Relaxed crystal structures

Sc26HfN27F (F-43m), no spin, relaxed in r2SCAN:
{"group": "F-43m", "cell": {"a": 13.585}, "sites": [["Hf", "4a", 0, 0, 0], ["Sc", "48h", 0.1661, 0.1661, 0.0006], ["Sc", "24f", 0.3338, 0, 0], ["Sc", "16e", 0.3363, 0.3363, 0.3363], ["Sc", "16e", 0.6672, 0.6672, 0.6672], ["N", "4b", 0.5, 0.5, 0.5], ["N", "24f", 0.1639, 0, 0], ["N", "48h", 0.3342, 0.3342, 0.4992], ["N", "16e", 0.155, 0.155, 0.155], ["N", "16e", 0.8325, 0.8325, 0.8325], ["F", "4c", 0.25, 0.25, 0.25]]}

Sc26HfN27 (Fm-3m), no spin, relaxed in r2SCAN:
{"group": "Fm-3m", "cell": {"a": 13.493}, "sites": [["Sc", "24e", 0.3337, 0, 0], ["Sc", "32f", 0.3332, 0.3332, 0.3332], ["Sc", "48h", 0, 0.1675, 0.1675], ["Hf", "4a", 0, 0, 0], ["N", "4b", 0.5, 0.5, 0.5], ["N", "24e", 0.1642, 0, 0], ["N", "32f", 0.1666, 0.1666, 0.1666], ["N", "48i", 0.5, 0.1666, 0.1666]]}

Sc24Hf8N32Br (Cm), no spin, relaxed in r2SCAN:
{"group": "Cm", "cell": {"a": 12.804, "b": 12.798, "c": 11.237, "beta": 124.73}, "sites": [["Sc", "2a", 0.986, 0, 0.972], ["Sc", "2a", 0.2351, 0, 0.9729], ["Sc", "2a", 0.4982, 0, 0.0002], ["Sc", "2a", 0.7523, 0, 0.0067], ["Hf", "4b", 0.0002, 0.2497, 0.0032], ["Hf", "4b", 0.2461, 0.2493, -0.0051], ["N", "4b", 0.1183, 0.1293, -0.0074], ["N", "4b", 0.3733, 0.1298, -0.005], ["N", "4b", 0.6261, 0.1276, 0.0051], ["N", "4b", 0.875, 0.1277, 0.0031], ["Br", "2a", 0.1219, 0, 0.2485], ["N", "2a", 0.3393, 0, 0.1794], ["N", "2a", 0.4087, 0, 0.3206], ["N", "2a", 0.625, 0, 0.2567], ["N", "2a", 0.8767, 0, 0.2566], ["N", "4b", 0.123, 0.25, 0.249], ["N", "4b", 0.3737, 0.2471, 0.2498], ["Sc", "4b", 0.2656, 0.1326, 0.2522], ["Sc", "4b", 0.4993, 0.1195, 0.2521], ["Sc", "4b", 0.7466, 0.1239, 0.2531], ["Sc", "4b", 0.9881, 0.1395, 0.2539], ["Hf", "2a", 0.2668, 0, 0.5335], ["Hf", "2a", 0.5139, 0, 0.5305], ["Hf", "2a", 0.7509, 0, 0.5063], ["Hf", "2a", -0.0012, 0, 0.5], ["Sc", "4b", 0.2507, 0.2496, 0.5041], ["Sc", "4b", 0.5043, 0.2486, 0.5115], ["N", "4b", 0.3786, 0.1239, 0.5147], ["N", "4b", 0.6317, 0.1248, 0.5115], ["N", "4b", 0.8743, 0.1232, 0.5013], ["N", "4b", 0.1258, 0.1229, 0.5038], ["N", "2a", 0.3769, 0, 0.7572], ["N", "2a", 0.6305, 0, 0.7628], ["N", "2a", 0.8714, 0, 0.7442], ["N", "2a", 0.1183, 0, 0.7393], ["N", "4b", 0.3769, 0.25, 0.7568], ["N", "4b", 0.6269, 0.2497, 0.7564], ["Sc", "4b", 0.5039, 0.1271, 0.7604], ["Sc", "4b", 0.7519, 0.1271, 0.7549], ["Sc", "4b", -0.0032, 0.1272, 0.7467], ["Sc", "4b", 0.2497, 0.1278, 0.7522]]}
